Relaxed structures from a DFT study of an adatom of Mo on free-standing monolayer 2H-WS2

They can include metastable forms and reference structures, such as a clean host or a free molecule. Learned potentials proposed many of the starting structures, and made any amorphous part.

A slab (MoS72W36, net moment 4 μB), relaxed in HSE06:
109
Lattice="18.9535 0 0 -9.4768 16.4142 0 0 0 19" pbc="T T F"
S 6.324 1.827 7.24
S 9.487 1.83 7.241
S 4.74 4.563 7.238
S 7.906 4.567 7.243
S -0.006 7.292 7.247
S 3.157 7.295 7.241
S 6.321 7.301 7.247
S -1.588 10.029 7.25
S 1.579 10.029 7.241
S 0.004 12.766 7.238
S 3.166 12.766 7.247
S -1.573 15.506 7.24
S 1.59 15.506 7.243
S -0.005 1.803 7.282
S 3.159 1.825 7.255
S 12.646 1.826 7.255
S 15.801 1.812 7.276
S -1.583 4.553 7.26
S 1.574 4.553 7.25
S 11.063 4.567 7.255
S 14.216 4.56 7.262
S -3.166 7.295 7.26
S 9.487 7.308 7.27
S 12.629 7.307 7.276
S -4.759 10.036 7.282
S 4.747 10.036 7.256
S 7.911 10.047 7.297
S 11.04 10.047 7.319
S -6.329 12.77 7.324
S -3.158 12.765 7.255
S 6.339 12.77 7.297
S -7.9 15.491 7.324
S -4.734 15.505 7.257
S 4.754 15.505 7.269
S 7.903 15.479 7.319
S 9.506 12.784 7.404
W 3.188 0.022 8.828
W 6.332 0.008 8.805
W 9.484 0.004 8.798
W 12.637 0.002 8.813
W -1.579 2.74 8.83
W 1.583 2.739 8.82
W 4.747 2.745 8.801
W 7.904 2.74 8.798
W 11.061 2.738 8.807
W 14.217 2.737 8.822
W -3.158 5.472 8.819
W -0.001 5.472 8.81
W 3.159 5.472 8.799
W 6.318 5.471 8.799
W 9.479 5.471 8.813
W 12.638 5.472 8.822
W -4.735 8.205 8.83
W -1.579 8.206 8.81
W 1.577 8.206 8.799
W 4.733 8.204 8.804
W 7.89 8.197 8.823
W -3.154 10.944 8.82
W 0.001 10.942 8.799
W 3.154 10.94 8.804
W 6.306 10.936 8.844
W -4.705 13.692 8.828
W -1.567 13.681 8.801
W 1.58 13.679 8.798
W 4.726 13.677 8.823
W 15.793 0 8.85
W 18.942 0.001 8.863
W 11.055 8.206 8.85
W 9.458 10.923 8.909
W 12.631 10.932 8.863
W -7.854 13.704 8.909
W 7.871 13.672 8.909
S 0.002 1.849 10.394
S 6.33 1.834 10.358
S 9.479 1.825 10.358
S 12.631 1.825 10.372
S 15.79 1.836 10.391
S 3.18 1.853 10.374
S -1.576 4.57 10.378
S 1.584 4.569 10.367
S 4.741 4.566 10.357
S 7.895 4.557 10.36
S 11.055 4.555 10.372
S 14.217 4.56 10.378
S -3.148 7.293 10.378
S 0.004 7.297 10.364
S 3.153 7.292 10.359
S 6.303 7.281 10.366
S 9.467 7.279 10.386
S 12.644 7.285 10.392
S -4.715 10.02 10.394
S -1.569 10.03 10.367
S 1.574 10.027 10.359
S 4.714 10.017 10.375
S 7.852 9.977 10.413
S 11.064 10.01 10.436
S -6.216 12.754 10.442
S -3.123 12.77 10.374
S 0.007 12.766 10.357
S 3.139 12.761 10.366
S 6.249 12.754 10.413
S -4.705 15.521 10.38
S -1.564 15.507 10.358
S 1.576 15.501 10.36
S 4.719 15.502 10.386
S 7.883 15.519 10.435
S -7.857 15.596 10.442
S 9.164 12.586 10.677
Mo 10.91 13.594 11.762

A slab (MoS72W36, charge -1, net moment 3 μB), relaxed in r2SCAN+rVV10:
109
Lattice="19.0199 0 0 -9.5099 16.4717 0 0 0 19" pbc="T T F"
S 0.004 1.812 7.324
S 3.165 1.812 7.324
S 6.337 1.831 7.307
S 9.509 1.839 7.297
S 12.679 1.839 7.297
S 15.851 1.831 7.307
S -1.585 4.572 7.305
S 1.584 4.562 7.309
S 4.753 4.572 7.306
S 7.927 4.583 7.308
S 11.094 4.588 7.31
S 14.261 4.583 7.307
S -3.176 7.323 7.309
S -0.002 7.314 7.299
S 3.171 7.314 7.299
S 6.344 7.323 7.309
S 9.518 7.336 7.329
S 12.671 7.336 7.329
S -4.775 10.078 7.338
S -1.593 10.062 7.3
S 1.584 10.058 7.289
S 4.762 10.062 7.301
S 7.943 10.078 7.338
S -3.175 12.807 7.307
S 0 12.807 7.284
S 3.169 12.807 7.284
S 6.344 12.807 7.308
S -4.752 15.558 7.317
S -1.589 15.562 7.296
S 1.584 15.561 7.286
S 4.758 15.562 7.296
S 7.921 15.558 7.317
S 11.094 10.082 7.369
S -6.371 12.826 7.408
S 9.54 12.825 7.407
S -7.925 15.511 7.392
W 1.584 13.726 8.845
W 6.346 0.003 8.874
W 9.513 0.003 8.853
W 12.676 0.003 8.853
W 15.843 0.003 8.874
W -1.586 2.747 8.872
W 1.584 2.739 8.882
W 4.755 2.747 8.872
W 7.926 2.749 8.865
W 11.094 2.749 8.862
W 14.262 2.749 8.865
W -3.169 5.49 8.869
W 0.001 5.488 8.867
W 3.168 5.488 8.867
W 6.337 5.49 8.869
W 9.509 5.494 8.877
W 12.68 5.493 8.877
W -4.749 8.233 8.884
W -1.581 8.233 8.864
W 1.584 8.232 8.858
W 4.75 8.233 8.865
W 7.917 8.234 8.885
W 11.094 8.241 8.91
W -3.162 10.98 8.879
W 0.003 10.977 8.852
W 3.166 10.977 8.852
W 6.331 10.98 8.88
W 9.508 10.972 8.935
W 12.681 10.972 8.935
W -4.72 13.75 8.889
W -1.573 13.726 8.853
W 4.742 13.726 8.854
W 7.889 13.749 8.889
W -6.309 16.457 8.894
W 9.478 16.457 8.894
W 11.094 13.718 8.995
S -0.011 1.833 10.442
S 3.179 1.833 10.442
S 6.347 1.836 10.431
S 9.512 1.828 10.422
S 12.676 1.828 10.422
S 15.842 1.836 10.431
S -1.584 4.577 10.432
S 1.584 4.577 10.433
S 4.752 4.577 10.432
S 7.922 4.574 10.432
S 11.094 4.572 10.434
S 14.267 4.574 10.432
S -3.157 7.315 10.435
S 0.004 7.32 10.426
S 3.164 7.32 10.426
S 6.326 7.315 10.436
S -1.57 10.063 10.427
S 1.584 10.065 10.416
S 4.738 10.063 10.427
S -3.127 12.815 10.434
S 0.01 12.809 10.412
S 3.158 12.809 10.412
S 6.296 12.815 10.435
S -1.57 15.556 10.421
S 1.584 15.554 10.412
S 4.739 15.556 10.421
S 9.5 7.313 10.453
S 12.689 7.313 10.452
S -4.724 10.046 10.459
S 7.893 10.046 10.46
S 11.094 10.058 10.5
S -4.728 15.564 10.464
S 7.897 15.564 10.464
S -6.13 12.748 10.635
S 9.303 12.749 10.633
S -7.925 15.624 10.58
Mo 11.096 13.633 11.716

A slab (MoS72W36, charge -1, net moment 5 μB), relaxed in r2SCAN+rVV10:
109
Lattice="19.0199 0 0 -9.5099 16.4717 0 0 0 19" pbc="T T F"
S -0.002 1.824 6.986
S 3.171 1.823 6.985
S 6.341 1.829 6.979
S 9.509 1.83 6.976
S 12.68 1.829 6.976
S 15.85 1.829 6.979
S -1.585 4.573 6.978
S 1.585 4.571 6.979
S 4.754 4.574 6.978
S 7.925 4.574 6.976
S 11.095 4.575 6.976
S 14.264 4.575 6.976
S -3.171 7.321 6.978
S -0.001 7.32 6.977
S 3.17 7.319 6.977
S 6.342 7.321 6.978
S 9.51 7.321 6.979
S 12.679 7.32 6.979
S -4.761 10.068 6.985
S -1.589 10.067 6.979
S 1.585 10.067 6.977
S 4.758 10.068 6.979
S 7.93 10.067 6.986
S 11.095 10.067 6.988
S -6.348 12.815 7.007
S -3.174 12.815 6.986
S -0.002 12.812 6.978
S 3.171 12.811 6.978
S 6.345 12.815 6.986
S 9.517 12.816 7.007
S -7.925 15.547 7.007
S -4.757 15.556 6.988
S -1.586 15.556 6.979
S 1.585 15.557 6.976
S 4.755 15.557 6.979
S 7.926 15.555 6.988
W 6.343 0.002 8.542
W 9.511 0 8.537
W 12.678 0 8.537
W 15.846 0.002 8.542
W 1.585 2.744 8.544
W 4.757 2.746 8.541
W 7.926 2.746 8.537
W 11.095 2.745 8.536
W 14.263 2.746 8.537
W 17.432 2.746 8.541
W -3.171 5.49 8.537
W 0 5.49 8.537
W 3.17 5.49 8.537
W 6.34 5.49 8.537
W 9.509 5.488 8.537
W 12.68 5.488 8.537
W -1.585 8.236 8.537
W 1.585 8.235 8.536
W 4.755 8.235 8.537
W 7.925 8.232 8.541
W 11.095 8.231 8.542
W 14.264 8.232 8.541
W -3.171 10.981 8.543
W 0 10.981 8.537
W 3.17 10.981 8.537
W 6.341 10.981 8.544
W -1.583 13.727 8.541
W 1.585 13.726 8.537
W 4.752 13.727 8.541
W 3.176 0.002 8.552
W 19.014 0.001 8.553
W 9.511 10.975 8.553
W 12.678 10.974 8.552
W -7.925 13.726 8.574
W -4.751 13.73 8.553
W 7.92 13.73 8.553
S -0.005 1.839 10.107
S 3.174 1.838 10.107
S 6.345 1.833 10.1
S 9.51 1.831 10.096
S 12.678 1.83 10.096
S 15.846 1.833 10.101
S -1.586 4.577 10.098
S 1.585 4.578 10.099
S 4.755 4.578 10.098
S 7.925 4.574 10.097
S 11.095 4.574 10.096
S 14.264 4.575 10.097
S -3.168 7.319 10.098
S 0 7.321 10.096
S 3.169 7.32 10.096
S 6.338 7.318 10.098
S 9.508 7.315 10.101
S 12.68 7.314 10.1
S -4.75 10.057 10.107
S -1.583 10.064 10.099
S 1.585 10.065 10.096
S 4.752 10.065 10.099
S 7.919 10.056 10.107
S 11.095 10.054 10.113
S -6.313 12.794 10.138
S -3.159 12.81 10.107
S 0.002 12.811 10.098
S 3.167 12.809 10.098
S 6.33 12.81 10.107
S 9.482 12.796 10.138
S -7.925 15.587 10.138
S -4.746 15.562 10.113
S -1.58 15.558 10.1
S 1.585 15.557 10.097
S 4.749 15.559 10.1
S 7.914 15.561 10.114
Mo -7.925 13.726 12.024

A slab (MoS72W36, charge -1, net moment 7 μB), relaxed in r2SCAN+rVV10:
109
Lattice="19.0199 0 0 -9.5099 16.4717 0 0 0 19" pbc="T T F"
S 0.001 1.822 7.009
S 3.17 1.828 6.991
S 6.341 1.829 6.982
S 9.511 1.83 6.979
S 12.681 1.829 6.982
S 15.853 1.829 6.991
S -1.586 4.568 6.988
S 1.588 4.569 6.988
S 4.756 4.574 6.982
S 7.925 4.574 6.978
S 11.097 4.574 6.978
S 14.266 4.574 6.982
S -3.168 7.318 6.98
S 0.001 7.317 6.982
S 3.171 7.318 6.98
S 6.342 7.319 6.979
S 9.511 7.32 6.978
S 12.68 7.319 6.979
S -4.755 10.066 6.98
S -1.585 10.064 6.979
S 1.587 10.064 6.979
S 4.757 10.066 6.98
S 7.926 10.065 6.982
S 11.096 10.065 6.982
S -6.345 12.812 6.988
S -3.172 12.812 6.982
S 0.001 12.811 6.979
S 3.174 12.812 6.982
S 6.347 12.812 6.988
S 9.511 12.812 6.991
S -7.93 15.559 7.009
S -4.758 15.56 6.988
S -1.586 15.556 6.98
S 1.588 15.556 6.98
S 4.76 15.56 6.988
S 7.933 15.559 7.009
W 6.344 0 8.543
W 9.511 -0.001 8.539
W 12.678 0 8.543
W 4.761 2.747 8.545
W 7.927 2.745 8.539
W 11.095 2.745 8.54
W 14.261 2.747 8.545
W -3.171 5.491 8.543
W 0.001 5.488 8.546
W 3.174 5.491 8.543
W 6.342 5.49 8.539
W 9.511 5.489 8.538
W 12.68 5.49 8.54
W -4.754 8.235 8.539
W -1.584 8.235 8.54
W 1.586 8.235 8.54
W 4.756 8.235 8.539
W 7.926 8.233 8.54
W 11.096 8.233 8.54
W -6.339 10.977 8.543
W -3.169 10.98 8.54
W 0.001 10.98 8.538
W 3.171 10.98 8.54
W 6.341 10.977 8.543
W 9.511 10.975 8.545
W -4.755 13.726 8.546
W -1.584 13.725 8.54
W 1.586 13.726 8.54
W 4.757 13.726 8.546
W 0.001 -0.001 8.574
W 3.176 0.002 8.555
W 15.846 0.003 8.555
W 1.592 2.747 8.555
W 17.43 2.747 8.555
W 7.927 13.719 8.555
W 11.095 13.719 8.555
S 3.181 1.835 10.116
S 6.347 1.831 10.103
S 9.511 1.83 10.1
S 12.675 1.831 10.103
S 15.841 1.835 10.116
S 0.001 1.86 10.141
S -1.589 4.584 10.11
S 1.591 4.584 10.109
S 4.76 4.579 10.103
S 7.927 4.575 10.099
S 11.095 4.575 10.099
S 14.261 4.579 10.103
S -3.169 7.322 10.101
S 0.001 7.323 10.101
S 3.171 7.322 10.101
S 6.342 7.319 10.1
S 9.511 7.319 10.099
S 12.68 7.319 10.1
S -4.752 10.064 10.101
S -1.584 10.065 10.099
S 1.586 10.065 10.099
S 4.754 10.063 10.101
S 7.925 10.059 10.103
S 11.098 10.059 10.103
S -6.333 12.801 10.109
S -3.166 12.809 10.101
S 0.001 12.81 10.099
S 3.168 12.808 10.101
S 6.335 12.801 10.11
S 9.511 12.799 10.116
S -7.897 15.54 10.141
S 7.899 15.54 10.141
S -4.743 15.555 10.11
S -1.581 15.554 10.101
S 1.584 15.555 10.101
S 4.745 15.555 10.109
Mo 0 0.001 12.022

A slab (MoS72W36, charge -2), relaxed in r2SCAN+rVV10:
109
Lattice="19.0199 0 0 -9.5099 16.4717 0 0 0 19" pbc="T T F"
S 0 2.135 7.546
S 3.192 1.777 7.836
S 6.341 1.845 7.797
S 12.68 1.845 7.798
S 15.829 1.777 7.836
S 9.51 1.853 7.784
S -1.615 4.627 7.797
S 1.616 4.627 7.797
S 4.767 4.59 7.824
S 7.932 4.613 7.829
S 11.089 4.613 7.829
S 14.254 4.59 7.825
S -3.185 7.334 7.83
S 0.001 7.333 7.807
S 3.187 7.334 7.83
S -1.59 10.051 7.816
S 1.592 10.051 7.817
S -3.168 12.784 7.829
S 0.001 12.782 7.786
S 3.17 12.784 7.829
S -1.575 15.54 7.769
S 1.576 15.54 7.77
S 6.366 7.358 7.875
S 9.51 7.376 7.9
S 12.655 7.358 7.875
S -4.774 10.063 7.882
S 4.775 10.063 7.882
S -6.326 12.787 7.935
S 6.328 12.787 7.935
S -4.741 15.525 7.868
S 4.742 15.525 7.868
S 7.966 10.132 7.979
S 11.055 10.132 7.979
S -7.827 15.443 7.967
S 7.829 15.443 7.967
S 9.51 12.924 8.169
W 0.001 0.254 9.043
W 9.51 0.001 9.329
W -1.572 2.773 9.315
W 1.573 2.773 9.314
W 6.395 0.002 9.352
W 12.626 0.002 9.352
W 4.761 2.749 9.374
W 14.26 2.749 9.374
W 7.93 2.756 9.36
W 11.091 2.756 9.36
W -3.178 5.506 9.385
W 0.001 5.506 9.358
W 3.179 5.506 9.384
W 6.345 5.499 9.403
W 9.51 5.507 9.412
W 12.676 5.499 9.403
W -4.743 8.225 9.425
W -1.58 8.229 9.384
W 1.581 8.229 9.384
W 4.744 8.225 9.425
W -3.143 10.963 9.405
W 0.001 10.966 9.37
W 3.144 10.963 9.406
W -1.56 13.713 9.354
W 1.561 13.713 9.354
W 7.925 8.254 9.48
W 11.096 8.254 9.479
W -6.299 10.968 9.504
W 6.3 10.968 9.504
W -4.687 13.683 9.45
W 4.689 13.683 9.451
W -6.265 16.433 9.485
W 6.266 16.433 9.486
W 9.51 11.03 9.6
W -7.701 13.668 9.702
W 7.703 13.668 9.703
S 0.001 1.777 10.843
S 6.358 1.834 10.921
S 9.51 1.824 10.907
S 12.663 1.834 10.921
S 3.159 1.865 10.934
S 15.861 1.865 10.934
S -1.578 4.569 10.914
S 1.579 4.569 10.914
S 4.754 4.568 10.947
S 14.267 4.568 10.947
S 0.001 7.307 10.942
S 0.001 12.801 10.923
Mo 9.511 15.463 10.898
S -1.543 15.554 10.907
S 1.544 15.554 10.907
S 7.926 4.563 10.952
S 11.095 4.563 10.952
S -3.146 7.307 10.965
S 3.148 7.307 10.965
S 6.321 7.302 10.996
S 9.51 7.305 11.017
S 12.7 7.302 10.996
S -4.685 10.023 11.006
S -1.557 10.048 10.952
S 1.558 10.048 10.952
S 4.686 10.023 11.006
S -3.076 12.79 10.969
S 3.077 12.79 10.969
S -4.585 15.559 10.966
S 4.586 15.559 10.966
S 7.893 10.051 11.09
S 11.128 10.051 11.09
S -6.118 12.694 11.142
S 6.12 12.694 11.142
S 9.511 12.88 11.202
S -7.285 15.345 11.454
S 7.287 15.345 11.454

A slab (MoS72W36, charge -2, net moment 2 μB), relaxed in r2SCAN+rVV10:
109
Lattice="19.0199 0 0 -9.5099 16.4717 0 0 0 19" pbc="T T F"
S -0.001 2.049 7.58
S 9.509 1.86 7.736
S 0.001 12.772 7.735
S -1.57 15.538 7.715
S 1.571 15.538 7.716
S 3.189 1.788 7.808
S 15.829 1.788 7.808
S 6.345 1.853 7.75
S 12.674 1.853 7.75
S -1.611 4.595 7.777
S 1.61 4.595 7.777
S 4.766 4.592 7.794
S 7.932 4.623 7.789
S 11.088 4.623 7.789
S 14.254 4.592 7.794
S -3.183 7.318 7.801
S 0 7.307 7.78
S 3.184 7.318 7.801
S 6.366 7.363 7.838
S 12.654 7.363 7.837
S -1.589 10.036 7.776
S 1.59 10.036 7.776
S -4.772 10.059 7.836
S 4.772 10.06 7.838
S -3.167 12.778 7.778
S 3.167 12.779 7.779
S -4.729 15.532 7.813
S 4.73 15.532 7.813
S 9.509 7.386 7.859
S 7.969 10.142 7.926
S 11.05 10.141 7.925
S -6.327 12.788 7.873
S 6.327 12.789 7.875
S -7.789 15.465 7.862
S 7.792 15.465 7.865
S 9.51 12.953 8.103
W 0.003 0.118 8.983
W 6.405 0.004 9.298
W 9.51 0.001 9.276
W 12.615 0.004 9.299
W -1.566 2.742 9.306
W 1.564 2.744 9.305
W 4.772 2.749 9.337
W 14.247 2.749 9.337
W 7.931 2.761 9.315
W 11.088 2.761 9.315
W 0 5.481 9.337
W 0 10.958 9.325
W -1.558 13.709 9.301
W 1.558 13.71 9.302
W 3.175 5.491 9.359
W 6.346 5.505 9.367
W 9.51 5.516 9.372
W 12.673 5.505 9.366
W 15.845 5.491 9.358
W -4.744 8.226 9.387
W -1.581 8.217 9.351
W 1.581 8.217 9.351
W 4.744 8.227 9.388
W 7.927 8.269 9.437
W 11.093 8.269 9.437
W -6.303 10.978 9.448
W -3.142 10.96 9.358
W 3.142 10.96 9.359
W 6.303 10.979 9.45
W -4.693 13.685 9.392
W 4.693 13.686 9.394
W -6.252 16.438 9.44
W 6.252 16.439 9.439
W 9.51 11.055 9.536
W -7.702 13.723 9.61
W 7.702 13.723 9.613
S -0.001 1.647 10.82
S 6.368 1.829 10.878
S 9.51 1.824 10.859
S 12.651 1.83 10.878
S 3.174 1.858 10.903
S 15.844 1.858 10.904
S -1.576 4.546 10.9
S 1.576 4.547 10.9
S 4.761 4.566 10.914
S 7.929 4.567 10.912
S 11.091 4.567 10.912
S 14.258 4.567 10.914
S -3.149 7.302 10.931
S 0 7.295 10.911
S 3.149 7.302 10.932
S -1.559 10.045 10.91
S 1.559 10.045 10.91
S -3.081 12.792 10.914
S 0 12.798 10.874
S 3.081 12.792 10.915
S -4.568 15.558 10.911
S -1.539 15.551 10.853
S 1.539 15.552 10.854
S 4.569 15.559 10.912
S 6.327 7.313 10.958
S 9.51 7.319 10.976
S 12.693 7.313 10.957
S -4.692 10.035 10.959
S 4.692 10.036 10.96
S 7.902 10.081 11.038
S 11.118 10.081 11.037
Mo 9.511 15.522 11.035
S -6.145 12.721 11.07
S 6.146 12.722 11.072
S 9.511 12.974 11.124
S -7.259 15.376 11.42
S 7.261 15.379 11.419

A slab (MoS72W36), relaxed in r2SCAN+rVV10:
109
Lattice="19.0199 0 0 -9.5099 16.4717 0 0 0 19" pbc="T T F"
S -7.864 15.504 6.839
S 4.694 15.504 6.839
S 6.344 1.842 6.928
S 9.506 1.842 6.928
S 0.007 1.873 6.887
S 3.175 1.85 6.914
S 12.675 1.85 6.915
S 15.843 1.873 6.887
S -6.335 12.787 6.924
S -3.165 12.791 6.927
S -0.005 12.791 6.927
S 3.165 12.787 6.925
S -4.732 15.546 6.905
S 1.562 15.546 6.906
S -1.585 15.55 6.918
S 7.925 15.587 6.853
S -1.585 4.583 6.953
S 1.597 4.571 6.958
S 4.76 4.594 6.953
S 7.925 4.596 6.953
S 11.09 4.594 6.953
S 14.253 4.571 6.959
S -3.174 7.309 6.964
S 0.004 7.309 6.964
S 3.179 7.325 6.967
S 6.345 7.34 6.97
S 9.505 7.34 6.97
S 12.671 7.325 6.968
S -1.585 10.045 6.95
S -4.758 10.05 6.953
S 1.588 10.05 6.953
S 4.772 10.078 6.963
S 7.925 10.086 6.97
S 11.078 10.078 6.963
S 6.383 12.844 6.954
S 9.467 12.844 6.954
W 0.059 0.001 8.363
W 15.791 0.001 8.363
W -6.327 16.468 8.447
W 3.157 16.468 8.447
W 6.344 -0.002 8.479
W 1.589 2.718 8.493
W 4.759 2.748 8.495
W 11.092 2.748 8.496
W 14.262 2.718 8.494
W 17.435 2.731 8.484
W 7.925 2.752 8.498
W 0.003 5.475 8.523
W 3.175 5.49 8.525
W 6.342 5.501 8.523
W 9.508 5.501 8.523
W 12.675 5.49 8.525
W 15.847 5.475 8.523
W -1.585 8.223 8.523
W 1.587 8.23 8.526
W 4.76 8.25 8.531
W 14.263 8.23 8.526
W 7.925 8.256 8.535
W 11.09 8.25 8.531
W -6.34 10.981 8.511
W -3.169 10.972 8.506
W -0.001 10.972 8.506
W 3.171 10.981 8.511
W 6.351 11.017 8.524
W 9.499 11.017 8.524
W -7.923 13.727 8.47
W -4.75 13.72 8.479
W -1.585 13.72 8.486
W 1.58 13.72 8.479
W 4.753 13.727 8.47
W 7.925 13.866 8.519
W -0.004 16.47 8.479
S 3.18 1.803 10.042
S 12.671 1.803 10.042
S -6.341 12.825 10.048
S 3.171 12.825 10.048
S -7.924 15.558 9.993
S -4.759 15.556 10.031
S -1.585 15.554 10.044
S 1.589 15.556 10.031
S 4.754 15.558 9.993
S -0.05 1.765 10.09
S 6.342 1.822 10.052
S 9.508 1.822 10.052
S 15.901 1.765 10.09
S 1.589 4.543 10.074
S 14.261 4.543 10.075
S -1.585 4.55 10.071
S 4.759 4.566 10.078
S 7.925 4.572 10.078
S 11.09 4.566 10.078
S -3.171 7.308 10.086
S 0.002 7.308 10.086
S 3.174 7.322 10.09
S 6.342 7.331 10.094
S 9.508 7.331 10.094
S 12.676 7.322 10.09
S -4.754 10.07 10.077
S -1.585 10.063 10.074
S 1.584 10.07 10.078
S 4.762 10.096 10.085
S 7.925 10.102 10.094
S 11.088 10.096 10.085
S -3.17 12.815 10.053
S 0 12.815 10.053
S 6.359 12.898 10.062
S 9.491 12.898 10.062
Mo 7.925 16.295 10.39
S 7.926 15.116 12.161

A slab (MoS72W36), relaxed in HSE06:
109
Lattice="18.9535 0 0 -9.4768 16.4142 0 0 0 19" pbc="T T F"
S -7.838 15.45 6.841
S 4.68 15.45 6.841
S 3.165 1.845 6.914
S 6.323 1.836 6.925
S 9.473 1.836 6.925
S 12.631 1.845 6.914
S 0.009 1.865 6.887
S 15.787 1.865 6.887
S 4.743 4.578 6.95
S 7.898 4.581 6.95
S -1.579 10.01 6.947
S 1.584 10.015 6.95
S -6.313 12.743 6.923
S -3.154 12.746 6.924
S -0.004 12.746 6.924
S 3.155 12.743 6.923
S -4.715 15.492 6.902
S -1.579 15.496 6.914
S 1.557 15.492 6.902
S 7.898 15.531 6.86
S -1.579 4.563 6.952
S 1.591 4.553 6.957
S 11.052 4.578 6.95
S 14.204 4.553 6.957
S -3.163 7.282 6.961
S 0.005 7.283 6.961
S 3.169 7.3 6.965
S 6.323 7.315 6.967
S 9.472 7.315 6.967
S 12.627 7.3 6.965
S -4.742 10.015 6.95
S 4.758 10.044 6.962
S 11.038 10.044 6.962
S 7.898 10.052 6.97
S 6.365 12.802 6.959
S 9.43 12.802 6.959
W 0.061 0.002 8.364
W 15.735 0.003 8.364
W -6.302 16.411 8.441
W 3.144 16.411 8.442
W 1.585 2.708 8.49
W 4.743 2.738 8.488
W 7.898 2.742 8.49
W 11.053 2.739 8.489
W 14.211 2.708 8.49
W 17.375 2.717 8.479
W 0.004 5.455 8.516
W 3.164 5.47 8.518
W 6.32 5.481 8.515
W 9.475 5.481 8.516
W 12.631 5.471 8.518
W 15.792 5.455 8.517
W -1.579 8.194 8.515
W 1.582 8.201 8.518
W 4.744 8.221 8.524
W 7.898 8.227 8.529
W 11.051 8.221 8.525
W 14.214 8.201 8.518
W -6.317 10.943 8.504
W -3.158 10.934 8.498
W 0 10.934 8.498
W 3.16 10.943 8.504
W 6.331 10.978 8.521
W 9.465 10.978 8.521
W -7.894 13.679 8.466
W -4.732 13.672 8.471
W -1.579 13.672 8.478
W 1.575 13.672 8.472
W 4.736 13.679 8.467
W 7.898 13.818 8.522
W -3.153 16.413 8.471
W -0.004 16.412 8.471
S 3.172 1.796 10.032
S 6.321 1.816 10.039
S 9.475 1.816 10.04
S 12.624 1.796 10.032
S -6.316 12.78 10.038
S -3.158 12.77 10.041
S 0 12.77 10.041
S 3.158 12.78 10.038
S -7.89 15.504 9.984
S -4.74 15.502 10.019
S -1.579 15.5 10.031
S 1.582 15.502 10.02
S 4.732 15.504 9.985
S -0.048 1.758 10.079
S 15.844 1.758 10.079
S -1.579 4.533 10.06
S 1.585 4.529 10.064
S 14.211 4.529 10.064
S 4.744 4.55 10.066
S 7.898 4.556 10.066
S 11.051 4.55 10.066
S -3.159 7.282 10.074
S 0.002 7.282 10.074
S 3.163 7.296 10.078
S 6.32 7.304 10.082
S 9.476 7.304 10.082
S 12.632 7.297 10.078
S -4.736 10.034 10.065
S -1.579 10.028 10.062
S 1.579 10.034 10.065
S 4.744 10.059 10.074
S 7.898 10.065 10.086
S 11.051 10.06 10.075
S 6.333 12.851 10.056
S 9.463 12.851 10.056
Mo 7.898 16.232 10.392
S 7.899 15.071 12.159

A slab (MoS72W36, charge +2, net moment 4 μB), relaxed in HSE06:
109
Lattice="18.9535 0 0 -9.4768 16.4142 0 0 0 19" pbc="T T F"
S -0.006 1.807 7.144
S 3.159 1.814 7.134
S 6.32 1.824 7.113
S 9.48 1.825 7.104
S 12.638 1.825 7.109
S 15.794 1.821 7.124
S 1.574 4.547 7.122
S -1.583 4.554 7.121
S 4.736 4.557 7.11
S 7.899 4.56 7.105
S 11.058 4.561 7.109
S 14.214 4.559 7.115
S -3.166 7.295 7.121
S -0.007 7.291 7.114
S 3.155 7.291 7.108
S 6.318 7.294 7.108
S 9.48 7.296 7.117
S 12.633 7.296 7.124
S -4.756 10.034 7.144
S -1.593 10.033 7.122
S 1.574 10.03 7.108
S 4.739 10.031 7.11
S 7.902 10.03 7.125
S 11.058 10.028 7.139
S -3.167 12.772 7.134
S -0.003 12.767 7.11
S 3.158 12.767 7.108
S 6.32 12.771 7.125
S -4.734 15.505 7.123
S -1.578 15.504 7.113
S 1.581 15.503 7.105
S 4.74 15.505 7.118
S 7.896 15.505 7.14
S -6.322 12.764 7.17
S 9.477 12.767 7.157
S -7.902 15.501 7.17
W 3.193 -0.001 8.704
W 6.33 0.007 8.681
W 9.481 0.004 8.666
W 12.632 0.002 8.67
W 15.784 0.003 8.691
W 1.579 2.731 8.693
W 4.746 2.74 8.677
W 7.903 2.738 8.666
W 11.056 2.736 8.666
W 14.21 2.736 8.676
W 17.367 2.737 8.689
W -0.004 5.469 8.677
W 3.158 5.469 8.671
W 6.318 5.47 8.666
W 9.477 5.467 8.669
W 12.634 5.467 8.676
W 15.791 5.469 8.678
W -1.584 8.205 8.677
W 1.576 8.205 8.668
W 4.735 8.204 8.666
W 7.893 8.199 8.676
W 11.053 8.196 8.691
W 14.213 8.2 8.689
W -3.163 10.944 8.693
W -0.003 10.943 8.671
W 3.155 10.942 8.666
W 6.313 10.94 8.679
W 9.474 10.922 8.702
W 12.619 10.922 8.721
W -4.722 13.709 8.705
W -1.572 13.683 8.677
W 1.578 13.68 8.666
W 4.729 13.679 8.676
W 7.878 13.686 8.703
W 11.052 13.676 8.705
W 9.452 16.411 8.721
S 3.176 1.844 10.247
S 6.332 1.837 10.233
S 9.48 1.826 10.226
S 12.629 1.824 10.23
S 15.78 1.832 10.245
S -1.584 4.566 10.24
S 1.58 4.566 10.238
S 4.742 4.567 10.23
S 7.897 4.558 10.226
S 11.053 4.553 10.23
S 14.211 4.557 10.236
S -3.156 7.288 10.24
S 0.001 7.296 10.232
S 3.156 7.295 10.226
S 6.31 7.288 10.228
S 9.466 7.279 10.237
S 12.635 7.279 10.245
S -1.573 10.028 10.238
S 1.578 10.029 10.226
S 4.728 10.025 10.228
S 7.876 10.009 10.243
S -3.133 12.772 10.247
S 0.008 12.766 10.23
S 3.149 12.763 10.228
S 6.289 12.759 10.244
S -1.561 15.509 10.233
S 1.578 15.503 10.226
S 4.719 15.501 10.238
S -0.012 1.844 10.257
S -4.727 10.01 10.256
S 11.04 9.999 10.267
S 9.428 12.737 10.267
S -6.271 12.762 10.276
S -7.877 15.545 10.277
S -4.701 15.525 10.264
S 7.862 15.505 10.267
Mo -7.777 13.742 11.896
